Relaxed surfaces of Hf2Cu (I4/mmm)

Miller indices refer to the conventional cell with roughly a = 3.2 Å, c = 11.1 Å. A slab's termination, or an adsorbate's site, needn't be the most stable one. Unless it was free, the lattice is the bulk crystal's, which may come from another functional.

A (110) slab (4 Cu and 8 Hf atoms), relaxed in RPBE:
12
Lattice="4.5355 0 0 -2.2677 5.6574 0 0 0 21.8032" pbc="T T F"
Hf 2.268 1.704 7.59
Hf 0 3.953 7.59
Cu 0 0 7.651
Cu 2.268 0 9.731
Hf 0 1.792 9.742
Hf 2.268 3.866 9.742
Cu 0 0 12.073
Hf 2.268 1.792 12.061
Hf 0 3.866 12.061
Cu 2.268 0 14.152
Hf 0 1.704 14.213
Hf 2.268 3.953 14.213

A (110) slab with O added as an adsorbate (8 Cu, 16 Hf and 1 O atoms), relaxed in RPBE with the first 12 atoms held:
25
Lattice="2.2677 5.6574 0 -6.8032 5.6574 0 0 0 21.8032" pbc="T T F"
Hf -4.535 3.953 6.34
Hf 0 3.953 6.34
Hf -4.535 7.362 6.34
Hf 0 7.362 6.34
Cu 0 0 6.401
Cu -2.268 5.657 6.401
Hf 0 1.792 8.492
Hf -2.268 3.866 8.492
Cu -4.535 5.657 8.481
Cu 0 5.657 8.481
Hf -2.268 7.449 8.492
Hf -4.535 9.523 8.492
Cu 0 0 10.784
Hf -4.553 3.858 10.781
Hf 0.014 3.863 10.817
Cu -2.268 5.657 10.783
Hf -4.55 7.452 10.817
Hf 0.017 7.456 10.781
Hf -2.276 3.953 12.92
Cu -4.522 5.546 12.86
Cu -0.013 5.768 12.86
Hf -2.259 7.362 12.92
Hf 0.092 1.716 13.145
Hf -4.628 9.598 13.145
O 1.132 2.829 14.399

A (110) slab with O added as an adsorbate (8 Cu, 16 Hf and 1 O atoms), relaxed in RPBE with the first 12 atoms held:
25
Lattice="2.2677 5.6574 0 -6.8032 5.6574 0 0 0 21.8032" pbc="T T F"
Hf -4.535 3.953 6.34
Hf 0 3.953 6.34
Hf -4.535 7.362 6.34
Hf 0 7.362 6.34
Cu 0 0 6.401
Cu -2.268 5.657 6.401
Hf 0 1.792 8.492
Hf -2.268 3.866 8.492
Cu -4.535 5.657 8.481
Cu 0 5.657 8.481
Hf -2.268 7.449 8.492
Hf -4.535 9.523 8.492
Hf -4.511 3.873 10.704
Cu -2.293 5.587 10.654
Hf 0.024 7.424 10.845
Hf -4.545 7.514 10.793
Hf -0.04 3.906 10.881
Cu -4.527 11.212 11.004
Cu -4.602 5.833 12.796
Hf -0.006 1.777 13.005
Cu 0.174 5.468 13.017
Hf -2.186 6.962 12.963
Hf -2.648 3.78 13.133
Hf -4.078 9.446 13.153
O -2.242 8.673 14.027
